Relaxed crystal structures

SrBi2Ta2O9 (I4/mmm), relaxed in HSE06:
{"group": "I4/mmm", "cell": {"a": 3.897, "c": 24.749}, "sites": [["Sr", "2a", 0, 0, 0], ["Bi", "4e", 0, 0, 0.201], ["Ta", "4e", 0, 0, 0.4142], ["O", "2b", 0, 0, 0.5], ["O", "4d", 0, 0.5, 0.25], ["O", "4e", 0, 0, 0.3384], ["O", "8g", 0, 0.5, 0.077]]}
